Relaxed surfaces of Sb16Se21S3 (P-1)

Miller indices refer to the conventional cell with roughly a = 14.1 Å, b = 14.1 Å, c = 15.0 Å, alpha = 107.7°, beta = 107.6°, gamma = 110.7°. A slab's termination, or an adsorbate's site, needn't be the most stable one. Unless it was free, the lattice is the bulk crystal's, which may come from another functional.

A (001) slab (6 S, 32 Sb and 42 Se atoms), relaxed in RPBE with the first 39 atoms held:
80
Lattice="14.0462 0 0 -5.0677 13.1017 0 0 0 25.3865" pbc="T T F"
Sb 11.857 0.29 10.029
Sb 0.06 3.587 10.03
Sb 2.291 6.828 10.039
S 0.274 13.053 10.227
Se 7.457 3.282 10.334
Se 9.668 6.593 10.379
Se -2.086 9.893 10.376
Se 0.089 1.181 11.219
Se 4.526 7.704 11.224
Se 6.786 10.978 11.239
Se 2.329 4.414 11.261
Sb 7.909 0.511 11.372
Sb 0.69 10.441 11.397
Sb 10.21 3.805 11.465
Sb -1.613 7.142 11.454
S 3.213 11.031 12.075
Se 10.551 1.15 12.233
Se -1.218 4.461 12.243
Se 1.009 7.755 12.231
Se 4.686 2.796 13.139
Se 6.892 6.087 13.149
Se 9.157 9.346 13.139
Se -2.623 12.665 13.121
Sb 6.522 8.759 13.948
Sb 8.814 12.01 13.916
Sb 2.067 2.235 13.97
Sb 4.278 5.446 13.958
Se 10.474 6.052 14.135
Se 0.937 12.601 14.119
Se 8.239 2.811 14.162
Se -1.36 9.309 14.153
Se 3.79 8.22 15.028
Se 6.046 11.51 15.022
Se 13.359 1.667 15.055
S 1.676 4.859 15.141
Sb -1.351 11.755 15.326
Sb 5.972 1.916 15.355
Sb 8.206 5.221 15.35
Sb 10.437 8.47 15.359
Se 5.78 2.039 6.919
Se 8.064 5.342 6.943
Se -1.516 11.838 6.944
S 10.319 8.578 7.13
Se 2.043 2.203 7.722
Se 4.295 5.468 7.749
Se 6.594 8.741 7.732
Se 8.82 12.001 7.756
Sb 8.302 2.763 7.919
Sb 1.016 12.519 7.936
Sb 10.625 6.029 8.031
Sb -1.295 9.22 7.986
Sb 4.274 3.08 8.944
Se 11.115 3.241 9.036
Sb 6.54 6.364 8.964
Sb 8.814 9.588 8.987
Se 1.551 9.73 8.998
Sb -3.027 12.913 8.954
Se 3.844 13.021 8.998
S -0.817 6.565 9.153
Sb 4.467 10.181 10.038
S 7.36 8.194 16.228
Se -4.321 11.386 16.321
Sb 10.213 1.42 16.421
Se 2.998 1.541 16.352
Sb -1.602 4.709 16.424
Se 5.242 4.829 16.351
Sb 0.64 7.971 16.421
Sb 2.893 11.252 16.399
Sb 0.16 1.082 17.449
Sb 2.462 4.331 17.411
Sb 4.699 7.643 17.402
Sb 6.92 10.855 17.386
Se 7.967 0.546 17.626
Se 10.229 3.829 17.634
Se -1.591 7.107 17.65
Se 0.655 10.363 17.615
Se 2.18 6.944 18.43
Se 4.393 10.227 18.443
Se 11.698 0.362 18.454
Se -0.092 3.681 18.452

A (001) slab (6 S, 32 Sb and 42 Se atoms), relaxed in RPBE with the first 52 atoms held:
80
Lattice="14.0462 0 0 -5.0677 13.1017 0 0 0 25.3865" pbc="T T F"
Se 5.78 2.039 5.669
Se 8.064 5.342 5.693
Se -1.516 11.838 5.694
S 10.319 8.578 5.88
Se 2.043 2.203 6.472
Se 4.295 5.468 6.499
Se 6.594 8.741 6.482
Se 8.82 12.001 6.506
Sb 8.302 2.763 6.669
Sb -1.295 9.22 6.736
Sb 1.016 12.519 6.686
Sb 10.625 6.029 6.781
Sb 4.274 3.08 7.694
Sb 6.54 6.364 7.714
Sb 8.814 9.588 7.737
Se 1.551 9.73 7.748
Sb -3.027 12.913 7.704
Se 3.844 13.021 7.748
Se 11.115 3.241 7.786
S -0.817 6.565 7.903
Sb 11.857 0.29 8.779
Sb 0.06 3.587 8.78
Sb 2.291 6.828 8.789
Sb 4.467 10.181 8.788
S 0.274 13.053 8.977
Se 7.457 3.282 9.084
Se 9.668 6.593 9.129
Se -2.086 9.893 9.126
Se 0.089 1.181 9.969
Se 2.329 4.414 10.011
Se 4.526 7.704 9.974
Se 6.786 10.978 9.989
Sb 7.909 0.511 10.122
Sb 0.69 10.441 10.147
Sb 10.21 3.805 10.215
Sb -1.613 7.142 10.204
S 3.213 11.031 10.825
Se 10.551 1.15 10.983
Se -1.218 4.461 10.993
Se 1.009 7.755 10.981
Se 4.686 2.796 11.889
Se 6.892 6.087 11.899
Se 9.157 9.346 11.889
Se -2.623 12.665 11.871
Sb 2.067 2.235 12.72
Sb 4.278 5.446 12.708
Sb 6.522 8.759 12.698
Sb 8.814 12.01 12.666
Se 8.239 2.811 12.912
Se 10.474 6.052 12.885
Se -1.36 9.309 12.903
Se 0.937 12.601 12.869
Se 13.35 1.689 13.939
Se 3.773 8.225 13.905
Se 6.026 11.521 13.902
S 1.679 4.853 14.001
Sb 5.95 1.93 14.096
Sb 8.184 5.244 14.09
Sb 10.406 8.488 14.101
Sb -1.371 11.767 14.067
S 7.376 8.184 14.969
Se 2.998 1.537 15.104
Se 5.246 4.83 15.102
Se -4.323 11.388 15.072
Sb 10.215 1.421 15.229
Sb -1.593 4.707 15.243
Sb 0.638 7.969 15.233
Sb 2.896 11.249 15.209
Sb 2.488 4.313 16.243
Sb 4.71 7.63 16.242
Sb 6.93 10.852 16.229
Sb 0.18 1.075 16.295
Se 7.958 0.552 16.419
Se 10.228 3.835 16.436
Se 0.645 10.365 16.413
Se -1.595 7.113 16.457
Se 2.194 6.933 17.248
Se 11.706 0.355 17.275
Se -0.075 3.677 17.277
Se 4.396 10.221 17.264

A (001) slab with H added as an adsorbate (1 H, 6 S, 32 Sb and 42 Se atoms), relaxed in RPBE with the first 52 atoms held:
81
Lattice="14.0462 0 0 -5.0677 13.1017 0 0 0 25.3865" pbc="T T F"
Se 11.698 0.362 5.683
Se -0.092 3.681 5.685
Se 2.18 6.944 5.706
Se 4.393 10.227 5.693
Se 7.967 0.546 6.51
Se 10.229 3.829 6.503
Se -1.591 7.107 6.487
Se 0.655 10.363 6.521
Sb 0.16 1.082 6.687
Sb 2.462 4.331 6.726
Sb 4.699 7.643 6.735
Sb 6.92 10.855 6.751
Sb 10.213 1.42 7.716
Sb -1.602 4.709 7.713
Sb 0.64 7.971 7.716
Sb 2.893 11.252 7.738
Se 2.998 1.541 7.784
Se 5.242 4.829 7.785
Se -4.321 11.386 7.815
S 7.36 8.194 7.909
Sb 5.972 1.916 8.782
Sb 8.206 5.221 8.786
Sb 10.437 8.47 8.777
Sb -1.351 11.755 8.811
S 1.676 4.859 8.995
Se 13.359 1.667 9.082
Se 3.79 8.22 9.109
Se 6.046 11.51 9.115
Se 8.239 2.811 9.974
Se 10.474 6.052 10.002
Se -1.36 9.309 9.984
Se 0.937 12.601 10.018
Sb 2.067 2.235 10.166
Sb 4.278 5.446 10.178
Sb 6.522 8.759 10.189
Sb 8.814 12.01 10.221
Se 4.686 2.796 10.997
Se 6.892 6.087 10.987
Se 9.157 9.346 10.997
Se -2.623 12.665 11.015
Se 10.551 1.15 11.904
Se -1.218 4.461 11.893
Se 1.009 7.755 11.906
S 3.213 11.031 12.062
Sb 10.21 3.805 12.672
Sb -1.613 7.142 12.682
Sb 0.69 10.441 12.74
Sb 7.909 0.511 12.765
Se 0.089 1.181 12.917
Se 2.329 4.414 12.875
Se 4.526 7.704 12.912
Se 6.786 10.978 12.898
Se 7.437 3.293 13.942
Se 9.721 6.576 13.929
Se -2.051 9.853 13.936
S 0.28 13.046 14.026
Sb 11.829 0.402 14.123
Sb 0.052 3.609 14.093
Sb 2.279 6.826 14.079
Sb 4.381 10.138 14.133
Sb 8.36 9.885 14.869
S -0.778 6.533 14.996
Se 11.142 3.165 15.101
Se 1.622 9.724 15.142
Sb 4.241 3.09 15.211
Sb 6.543 6.348 15.228
Sb -3.047 12.919 15.219
Se 3.843 13.024 15.154
Sb 10.742 5.865 16.173
Sb -1.099 9.202 16.235
Sb 8.276 2.739 16.329
Sb 1.043 12.543 16.298
Se 2.036 2.193 16.448
Se 4.298 5.458 16.417
Se 6.489 8.799 16.381
Se 8.729 12.054 16.363
S 10.502 8.454 17.191
Se -1.502 11.809 17.241
Se 5.766 2.036 17.28
Se 8.099 5.346 17.256
H -3.079 8.142 18.427

A (001) slab with H added as an adsorbate (1 H, 6 S, 32 Sb and 42 Se atoms), relaxed in RPBE with the first 52 atoms held:
81
Lattice="14.0462 0 0 -5.0677 13.1017 0 0 0 25.3865" pbc="T T F"
Se 11.698 0.362 5.683
Se -0.092 3.681 5.685
Se 2.18 6.944 5.706
Se 4.393 10.227 5.693
Se 7.967 0.546 6.51
Se 10.229 3.829 6.503
Se -1.591 7.107 6.487
Se 0.655 10.363 6.521
Sb 0.16 1.082 6.687
Sb 2.462 4.331 6.726
Sb 4.699 7.643 6.735
Sb 6.92 10.855 6.751
Sb 10.213 1.42 7.716
Sb -1.602 4.709 7.713
Sb 0.64 7.971 7.716
Sb 2.893 11.252 7.738
Se 2.998 1.541 7.784
Se 5.242 4.829 7.785
Se -4.321 11.386 7.815
S 7.36 8.194 7.909
Sb 5.972 1.916 8.782
Sb 8.206 5.221 8.786
Sb 10.437 8.47 8.777
Sb -1.351 11.755 8.811
S 1.676 4.859 8.995
Se 13.359 1.667 9.082
Se 3.79 8.22 9.109
Se 6.046 11.51 9.115
Se 8.239 2.811 9.974
Se 10.474 6.052 10.002
Se -1.36 9.309 9.984
Se 0.937 12.601 10.018
Sb 2.067 2.235 10.166
Sb 4.278 5.446 10.178
Sb 6.522 8.759 10.189
Sb 8.814 12.01 10.221
Se 4.686 2.796 10.997
Se 6.892 6.087 10.987
Se 9.157 9.346 10.997
Se -2.623 12.665 11.015
Se 10.551 1.15 11.904
Se -1.218 4.461 11.893
Se 1.009 7.755 11.906
S 3.213 11.031 12.062
Sb 10.21 3.805 12.672
Sb -1.613 7.142 12.682
Sb 0.69 10.441 12.74
Sb 7.909 0.511 12.765
Se 0.089 1.181 12.917
Se 2.329 4.414 12.875
Se 4.526 7.704 12.912
Se 6.786 10.978 12.898
Se -2.11 9.897 13.884
Se 7.437 3.295 13.96
Se 9.692 6.632 13.952
S 0.294 13.056 14.006
Sb 11.871 0.262 14.084
Sb 0.07 3.618 14.095
Sb 2.295 6.83 14.084
Sb 4.493 10.148 14.1
S -0.783 6.502 14.98
Se 3.848 13.027 15.149
Sb 4.251 3.11 15.221
Se 11.111 3.204 15.175
Se 1.515 9.734 15.191
Sb -3.061 12.979 15.19
Sb 6.565 6.343 15.278
Sb 8.688 9.697 15.266
Sb 10.819 5.723 16.062
Sb -1.173 9.317 16.207
Sb 1.092 12.537 16.261
Se 2.02 2.233 16.438
Sb 8.222 2.745 16.374
Se 4.279 5.478 16.422
Se 8.747 12.145 16.394
Se 6.49 8.77 16.453
Se -1.478 11.862 17.218
Se 5.731 2.039 17.288
Se 8.117 5.318 17.274
S 10.2 8.83 17.283
H -3.876 10.02 17.936

A (001) slab with H added as an adsorbate (1 H, 6 S, 32 Sb and 42 Se atoms), relaxed in RPBE with the first 52 atoms held:
81
Lattice="14.0462 0 0 -5.0677 13.1017 0 0 0 25.3865" pbc="T T F"
Se 5.78 2.039 5.669
Se 8.064 5.342 5.693
Se -1.516 11.838 5.694
S 10.319 8.578 5.88
Se 2.043 2.203 6.472
Se 4.295 5.468 6.499
Se 6.594 8.741 6.482
Se 8.82 12.001 6.506
Sb 8.302 2.763 6.669
Sb -1.295 9.22 6.736
Sb 1.016 12.519 6.686
Sb 10.625 6.029 6.781
Sb 4.274 3.08 7.694
Sb 6.54 6.364 7.714
Sb 8.814 9.588 7.737
Se 1.551 9.73 7.748
Sb -3.027 12.913 7.704
Se 3.844 13.021 7.748
Se 11.115 3.241 7.786
S -0.817 6.565 7.903
Sb 11.857 0.29 8.779
Sb 0.06 3.587 8.78
Sb 2.291 6.828 8.789
Sb 4.467 10.181 8.788
S 0.274 13.053 8.977
Se 7.457 3.282 9.084
Se 9.668 6.593 9.129
Se -2.086 9.893 9.126
Se 0.089 1.181 9.969
Se 2.329 4.414 10.011
Se 4.526 7.704 9.974
Se 6.786 10.978 9.989
Sb 7.909 0.511 10.122
Sb 0.69 10.441 10.147
Sb 10.21 3.805 10.215
Sb -1.613 7.142 10.204
S 3.213 11.031 10.825
Se 10.551 1.15 10.983
Se -1.218 4.461 10.993
Se 1.009 7.755 10.981
Se 4.686 2.796 11.889
Se 6.892 6.087 11.899
Se 9.157 9.346 11.889
Se -2.623 12.665 11.871
Sb 2.067 2.235 12.72
Sb 4.278 5.446 12.708
Sb 6.522 8.759 12.698
Sb 8.814 12.01 12.666
Se 8.239 2.811 12.912
Se 10.474 6.052 12.885
Se -1.36 9.309 12.903
Se 0.937 12.601 12.869
Se 6.056 11.512 13.908
S 1.688 4.848 14.047
Se 3.732 8.251 13.962
Se 13.241 1.796 14.057
Sb 5.972 1.91 14.099
Sb 8.224 5.238 14.079
Sb 10.372 8.518 14.054
Sb -1.347 11.734 14.058
S 7.382 8.178 14.969
Se 2.963 1.536 15.126
Se 5.244 4.845 15.12
Se -4.318 11.405 15.072
Sb 10.159 1.388 15.247
Sb 2.912 11.31 15.221
Sb -1.493 4.45 15.269
Sb 0.844 7.984 15.298
Sb 2.6 4.235 16.224
Sb 6.944 10.845 16.246
Sb 4.765 7.658 16.264
Sb 0.145 1.03 16.353
Se 10.268 3.782 16.427
Se 0.705 10.38 16.415
Se 7.911 0.568 16.47
Se -1.515 7.189 16.621
Se 11.677 0.319 17.308
Se 2.264 6.922 17.307
Se 4.421 10.245 17.272
Se -0.036 3.631 17.355
H -0.772 6.726 17.816

A (001) slab with H added as an adsorbate (1 H, 6 S, 32 Sb and 42 Se atoms), relaxed in RPBE with the first 52 atoms held:
81
Lattice="14.0462 0 0 -5.0677 13.1017 0 0 0 25.3865" pbc="T T F"
Se 5.78 2.039 5.669
Se 8.064 5.342 5.693
Se -1.516 11.838 5.694
S 10.319 8.578 5.88
Se 2.043 2.203 6.472
Se 4.295 5.468 6.499
Se 6.594 8.741 6.482
Se 8.82 12.001 6.506
Sb 8.302 2.763 6.669
Sb -1.295 9.22 6.736
Sb 1.016 12.519 6.686
Sb 10.625 6.029 6.781
Sb 4.274 3.08 7.694
Sb 6.54 6.364 7.714
Sb 8.814 9.588 7.737
Se 1.551 9.73 7.748
Sb -3.027 12.913 7.704
Se 3.844 13.021 7.748
Se 11.115 3.241 7.786
S -0.817 6.565 7.903
Sb 11.857 0.29 8.779
Sb 0.06 3.587 8.78
Sb 2.291 6.828 8.789
Sb 4.467 10.181 8.788
S 0.274 13.053 8.977
Se 7.457 3.282 9.084
Se 9.668 6.593 9.129
Se -2.086 9.893 9.126
Se 0.089 1.181 9.969
Se 2.329 4.414 10.011
Se 4.526 7.704 9.974
Se 6.786 10.978 9.989
Sb 7.909 0.511 10.122
Sb 0.69 10.441 10.147
Sb 10.21 3.805 10.215
Sb -1.613 7.142 10.204
S 3.213 11.031 10.825
Se 10.551 1.15 10.983
Se -1.218 4.461 10.993
Se 1.009 7.755 10.981
Se 4.686 2.796 11.889
Se 6.892 6.087 11.899
Se 9.157 9.346 11.889
Se -2.623 12.665 11.871
Sb 2.067 2.235 12.72
Sb 4.278 5.446 12.708
Sb 6.522 8.759 12.698
Sb 8.814 12.01 12.666
Se 8.239 2.811 12.912
Se 10.474 6.052 12.885
Se -1.36 9.309 12.903
Se 0.937 12.601 12.869
Se 13.348 1.768 13.945
Se 3.666 8.205 13.927
Se 5.998 11.534 13.899
Sb 5.961 1.921 14.098
Sb 8.186 5.213 14.106
Sb 10.418 8.483 14.101
Sb -1.351 11.784 14.08
S 1.374 5.036 14.23
H 2.068 6.229 14.154
S 7.306 8.184 15.001
Se 2.959 1.64 15.127
Se 5.139 4.841 15.126
Se -4.339 11.421 15.094
Sb 10.188 1.445 15.265
Sb 2.853 11.28 15.272
Sb -1.769 4.801 15.402
Sb 0.447 8.147 15.471
Sb 4.721 7.634 16.22
Sb 6.911 10.874 16.227
Sb 0.194 1.068 16.263
Se 7.939 0.583 16.438
Se 10.087 3.831 16.527
Sb 2.325 4.442 16.5
Se -1.786 7.208 16.607
Se 0.581 10.544 16.558
Se 11.707 0.365 17.277
Se 4.391 10.225 17.278
Se -0.159 3.693 17.39
Se 2.142 7.015 17.396

A (001) slab with H added as an adsorbate (1 H, 6 S, 32 Sb and 42 Se atoms), relaxed in RPBE with the first 52 atoms held:
81
Lattice="14.0462 0 0 -5.0677 13.1017 0 0 0 25.3865" pbc="T T F"
Se 11.698 0.362 5.683
Se -0.092 3.681 5.685
Se 2.18 6.944 5.706
Se 4.393 10.227 5.693
Se 7.967 0.546 6.51
Se 10.229 3.829 6.503
Se -1.591 7.107 6.487
Se 0.655 10.363 6.521
Sb 0.16 1.082 6.687
Sb 2.462 4.331 6.726
Sb 4.699 7.643 6.735
Sb 6.92 10.855 6.751
Sb 10.213 1.42 7.716
Sb -1.602 4.709 7.713
Sb 0.64 7.971 7.716
Sb 2.893 11.252 7.738
Se 2.998 1.541 7.784
Se 5.242 4.829 7.785
Se -4.321 11.386 7.815
S 7.36 8.194 7.909
Sb 5.972 1.916 8.782
Sb 8.206 5.221 8.786
Sb 10.437 8.47 8.777
Sb -1.351 11.755 8.811
S 1.676 4.859 8.995
Se 13.359 1.667 9.082
Se 3.79 8.22 9.109
Se 6.046 11.51 9.115
Se 8.239 2.811 9.974
Se 10.474 6.052 10.002
Se -1.36 9.309 9.984
Se 0.937 12.601 10.018
Sb 2.067 2.235 10.166
Sb 4.278 5.446 10.178
Sb 6.522 8.759 10.189
Sb 8.814 12.01 10.221
Se 4.686 2.796 10.997
Se 6.892 6.087 10.987
Se 9.157 9.346 10.997
Se -2.623 12.665 11.015
Se 10.551 1.15 11.904
Se -1.218 4.461 11.893
Se 1.009 7.755 11.906
S 3.213 11.031 12.062
Sb 10.21 3.805 12.672
Sb -1.613 7.142 12.682
Sb 0.69 10.441 12.74
Sb 7.909 0.511 12.765
Se 0.089 1.181 12.917
Se 2.329 4.414 12.875
Se 4.526 7.704 12.912
Se 6.786 10.978 12.898
Se 9.665 6.585 13.883
Se -2.129 9.933 13.927
Se 7.313 3.342 14.044
Sb -0.003 3.622 14.049
Sb 11.871 0.298 14.093
Sb 2.283 6.809 14.076
Sb 4.52 10.149 14.102
S 0.293 13.04 14.061
S -0.793 6.556 14.975
Se 11.105 3.223 15.099
Sb 6.574 6.399 15.242
Sb 8.798 9.543 15.212
Se 1.536 9.726 15.159
Se 3.836 13.053 15.161
Sb 4.56 3.073 15.27
Sb -2.961 12.713 15.31
Sb 10.631 6.021 16.215
Sb -1.258 9.145 16.238
Sb 1.154 12.423 16.264
Sb 8.368 2.772 16.355
Se 4.365 5.444 16.42
Se 8.829 11.933 16.433
Se 6.569 8.777 16.468
Se 1.992 2.102 16.622
S 10.323 8.536 17.084
Se 8.102 5.373 17.294
Se -1.452 11.758 17.313
Se 5.851 2.003 17.351
H 2.728 1.598 17.807

A (001) slab (6 S, 32 Sb and 42 Se atoms), relaxed in RPBE with the first 52 atoms held:
80
Lattice="14.0462 0 0 -5.0677 13.1017 0 0 0 25.3865" pbc="T T F"
Se 11.698 0.362 5.683
Se -0.092 3.681 5.685
Se 2.18 6.944 5.706
Se 4.393 10.227 5.693
Se 7.967 0.546 6.51
Se 10.229 3.829 6.503
Se -1.591 7.107 6.487
Se 0.655 10.363 6.521
Sb 0.16 1.082 6.687
Sb 2.462 4.331 6.726
Sb 4.699 7.643 6.735
Sb 6.92 10.855 6.751
Sb 10.213 1.42 7.716
Sb -1.602 4.709 7.713
Sb 0.64 7.971 7.716
Sb 2.893 11.252 7.738
Se 2.998 1.541 7.784
Se 5.242 4.829 7.785
Se -4.321 11.386 7.815
S 7.36 8.194 7.909
Sb 5.972 1.916 8.782
Sb 8.206 5.221 8.786
Sb 10.437 8.47 8.777
Sb -1.351 11.755 8.811
S 1.676 4.859 8.995
Se 13.359 1.667 9.082
Se 3.79 8.22 9.109
Se 6.046 11.51 9.115
Se 8.239 2.811 9.974
Se 10.474 6.052 10.002
Se -1.36 9.309 9.984
Se 0.937 12.601 10.018
Sb 2.067 2.235 10.166
Sb 4.278 5.446 10.178
Sb 6.522 8.759 10.189
Sb 8.814 12.01 10.221
Se 4.686 2.796 10.997
Se 6.892 6.087 10.987
Se 9.157 9.346 10.997
Se -2.623 12.665 11.015
Se 10.551 1.15 11.904
Se -1.218 4.461 11.893
Se 1.009 7.755 11.906
S 3.213 11.031 12.062
Sb 10.21 3.805 12.672
Sb -1.613 7.142 12.682
Sb 0.69 10.441 12.74
Sb 7.909 0.511 12.765
Se 0.089 1.181 12.917
Se 2.329 4.414 12.875
Se 4.526 7.704 12.912
Se 6.786 10.978 12.898
Se 7.442 3.282 13.944
Se 9.64 6.62 13.886
Se -2.096 9.903 13.883
S 0.291 13.042 14.036
Sb 11.848 0.3 14.101
Sb 0.029 3.618 14.101
Sb 2.258 6.842 14.09
Sb 4.492 10.157 14.102
S -0.784 6.54 14.964
Se 11.122 3.238 15.098
Se 1.557 9.719 15.139
Se 3.845 13.028 15.145
Sb 6.554 6.339 15.239
Sb 8.837 9.581 15.196
Sb -3.018 12.917 15.247
Sb 4.291 3.061 15.275
Sb 10.622 6.037 16.197
Sb -1.269 9.221 16.236
Sb 8.337 2.727 16.31
Sb 1.067 12.486 16.293
Se 4.297 5.458 16.445
Se 6.594 8.744 16.432
Se 8.821 12.005 16.422
Se 2.041 2.2 16.48
S 10.324 8.579 17.081
Se 5.806 2.015 17.296
Se 8.086 5.34 17.269
Se -1.493 11.817 17.258

A (001) slab (6 S, 32 Sb and 42 Se atoms), relaxed in r2SCAN+rVV10 with the first 26 atoms held:
80
Lattice="14.0462 0 0 -5.0677 13.1017 0 0 0 25.3295" pbc="T T F"
Se 9.682 6.585 10.327
Se -2.062 9.881 10.331
Se 0.07 1.197 11.181
Se 2.306 4.428 11.231
Se 4.5 7.72 11.188
Se 6.748 11.002 11.203
Sb 7.893 0.521 11.327
Sb 10.214 3.803 11.426
Sb -1.627 7.156 11.406
Sb 0.692 10.435 11.363
S 3.2 11.028 12.028
Se 10.553 1.171 12.179
Se -1.228 4.475 12.183
Se 0.988 7.747 12.167
Se 4.679 2.802 13.14
Se 6.886 6.101 13.147
Se 9.14 9.354 13.132
Se -2.634 12.667 13.118
Sb 4.282 5.447 13.938
Sb 6.503 8.768 13.929
Sb 8.814 12.012 13.893
Sb 2.063 2.243 13.959
Se 8.214 2.826 14.138
Se 10.45 6.069 14.108
Se -1.383 9.327 14.13
Se 0.909 12.619 14.099
Se 5.74 2.053 7.103
Se 8.014 5.353 7.115
Se -1.538 11.879 7.124
S 10.291 8.605 7.278
Se 2.133 2.144 7.935
Sb 8.278 2.769 7.916
Sb 1 12.527 7.921
Se 4.383 5.388 7.974
Sb 10.611 6.044 8.016
Se 6.691 8.669 7.959
Sb -1.304 9.235 7.975
Se 8.926 11.943 7.976
Se 11.093 3.267 9.044
Se 1.523 9.74 9.011
Se 3.834 13.029 9.02
S -0.858 6.588 9.145
Sb 4.296 3.047 9.184
Sb 6.577 6.328 9.189
Sb 8.871 9.557 9.198
Sb -2.994 12.905 9.189
Sb 11.824 0.303 10.034
Sb 0.031 3.603 10.039
Sb 2.277 6.844 10.045
Sb 4.465 10.184 10.03
S 0.323 13.028 10.204
Se 7.48 3.249 10.307
Se 13.39 1.661 15.014
Se 3.804 8.196 14.988
Se 6.069 11.501 14.98
S 1.712 4.828 15.099
Sb 5.934 1.94 15.296
Sb 8.179 5.238 15.279
Sb 10.403 8.497 15.284
Sb -1.39 11.782 15.266
Sb 10.234 1.412 16.126
Sb -1.573 4.704 16.125
Sb 0.651 7.947 16.12
Sb 2.905 11.24 16.091
S 7.325 8.219 16.163
Se -4.345 11.402 16.246
Se 2.98 1.552 16.282
Se 5.221 4.846 16.279
Se 8.058 0.481 17.348
Sb 4.668 7.662 17.341
Se 0.747 10.291 17.334
Sb 6.884 10.876 17.325
Sb 0.129 1.106 17.388
Se 10.326 3.775 17.353
Sb 2.442 4.347 17.362
Se -1.506 7.048 17.377
Se 11.653 0.401 18.211
Se -0.127 3.716 18.207
Se 2.13 6.963 18.185
Se 4.344 10.257 18.194

A (1-11) slab (12 S, 64 Sb and 84 Se atoms), relaxed in r2SCAN+rVV10:
160
Lattice="15.883 0 0 -0.0028 16.6531 0 0 0 32.2545" pbc="T T F"
Se 2.976 3.367 7.436
Se 10.936 3.34 7.503
Se 6.918 3.434 7.504
Se 14.9 3.352 7.514
Se 0.987 0.277 8.722
Se 4.949 0.294 8.692
Se 8.944 0.295 8.701
S 12.911 0.355 8.863
Se 1.02 13.397 9.031
Se 8.892 13.399 9.018
Se 12.9 13.454 9.049
Sb 1.021 2.889 9.134
Sb 4.934 2.903 9.133
Sb 8.925 2.898 9.149
Se 4.958 13.419 9.061
Sb 12.908 2.86 9.19
Sb 2.985 11.697 9.479
Sb 6.929 11.701 9.474
Sb 10.917 11.731 9.45
Sb 14.879 11.733 9.474
Se 0.989 9.287 10.448
Se 8.921 9.284 10.411
Se 12.91 9.275 10.399
Sb 6.965 16.16 10.432
Sb 2.951 16.117 10.514
Sb 14.814 16.184 10.508
S 4.952 9.243 10.612
Sb 10.987 16.175 10.573
Sb 10.908 7.223 11.027
Sb 14.897 7.139 11.061
Sb 3.012 7.218 11.082
Sb 6.91 7.181 11.084
S 2.985 1.677 11.579
Se 6.914 1.843 11.559
Se 10.898 1.91 11.552
Se 14.933 1.893 11.56
Se 1.022 5.349 11.799
Se 4.958 5.346 11.841
Se 8.918 5.381 11.801
Se 12.883 5.354 11.798
Se 10.916 12.119 12.03
Se 2.984 12.102 12.058
Se 6.954 12.08 12.058
Se 14.858 12.112 12.056
Se 0.957 15.459 12.649
S 12.89 15.689 12.604
Se 4.965 15.432 12.688
Se 8.961 15.504 12.662
Sb 8.958 10.246 12.821
Sb 12.858 10.203 12.818
Sb 0.979 10.291 12.834
Sb 4.963 10.212 12.861
S 10.923 8.178 13.276
Se 14.879 8.128 13.445
Sb 4.899 1.223 13.544
Se 6.96 8.147 13.477
Se 2.961 8.154 13.484
Sb 1.05 1.226 13.58
Sb 8.914 1.267 13.616
Sb 12.917 1.31 13.556
Sb 0.988 5.743 14.441
Sb 8.943 5.754 14.446
Sb 12.888 5.763 14.434
Sb 4.957 5.753 14.489
Se 2.982 3.952 14.593
Se 6.964 3.992 14.613
Se 10.912 3.97 14.595
Se 14.861 3.993 14.595
Sb 6.936 14.61 15.01
Sb 10.929 14.625 15.017
Sb 14.866 14.604 15.04
Sb 2.978 14.658 14.96
S 2.962 0.481 15.321
Se 10.94 0.565 15.449
Se 14.899 0.562 15.421
Se 10.916 11.389 15.404
Se 6.925 0.556 15.451
Se 2.983 11.385 15.466
Se 6.967 11.392 15.471
Se 14.844 11.407 15.458
Se 1.007 8.615 16.804
Se 8.916 8.609 16.833
Se 12.875 8.607 16.805
Se 0.962 14.433 16.784
Se 4.946 14.44 16.788
Se 8.968 14.417 16.796
S 4.97 8.691 16.934
Se 12.896 14.436 16.851
Sb 0.993 11.215 17.244
Sb 8.946 11.221 17.215
Sb 12.883 11.2 17.238
Sb 4.951 11.167 17.294
Se 0.968 5.179 17.641
Se 4.95 5.22 17.662
Se 8.954 5.179 17.659
Se 12.903 5.201 17.66
Sb 2.975 3.419 17.765
Sb 6.944 3.429 17.814
Sb 10.927 3.408 17.821
Sb 14.872 3.418 17.808
Sb 14.901 7.904 18.638
Sb 3.033 7.948 18.71
Sb 6.882 7.945 18.674
Sb 10.898 7.862 18.698
Se 0.972 1.024 18.777
Se 4.971 1.017 18.771
Se 8.936 1.044 18.81
S 12.892 0.993 18.979
Sb 6.95 15.533 19.42
Sb 2.967 15.613 19.393
Sb 10.954 15.621 19.436
Sb 14.854 15.578 19.434
Se 14.851 10.321 19.593
Se 2.964 10.392 19.566
Se 6.972 10.366 19.606
S 10.922 10.136 19.65
Se 0.975 13.745 20.196
Se 4.945 13.723 20.197
Se 8.955 13.712 20.199
Se 12.896 13.706 20.225
Se 2.974 3.825 20.414
Se 6.91 3.823 20.455
Se 10.932 3.818 20.456
Se 14.897 3.79 20.454
Se 1.018 7.328 20.696
Se 8.882 7.279 20.694
Se 12.917 7.262 20.702
S 4.947 7.494 20.675
Sb 12.907 1.949 21.227
Sb 1.022 1.991 21.17
Sb 4.92 1.954 21.173
Sb 8.918 2.033 21.193
S 2.977 16.582 21.642
Sb 8.998 9.64 21.747
Sb 4.979 9.707 21.741
Sb 12.825 9.65 21.681
Sb 0.965 9.664 21.822
Se 6.94 16.537 21.806
Se 14.891 16.541 21.843
Se 10.902 16.55 21.856
Sb 1 14.123 22.78
Sb 4.945 14.127 22.776
Sb 8.933 14.091 22.78
Sb 12.895 14.094 22.804
Sb 2.998 6.268 23.122
Sb 6.911 6.283 23.121
Sb 10.906 6.312 23.064
Sb 14.89 6.274 23.106
Se 2.971 12.406 23.193
Se 6.909 12.427 23.223
Se 10.912 12.371 23.206
Se 14.92 12.426 23.237
S 10.904 8.816 23.392
Se 6.945 8.895 23.533
Se 2.983 8.878 23.562
Se 14.871 8.876 23.553
Se 1.014 5.738 24.75
Se 8.915 5.82 24.741
Se 4.956 5.804 24.819
Se 12.879 5.832 24.751
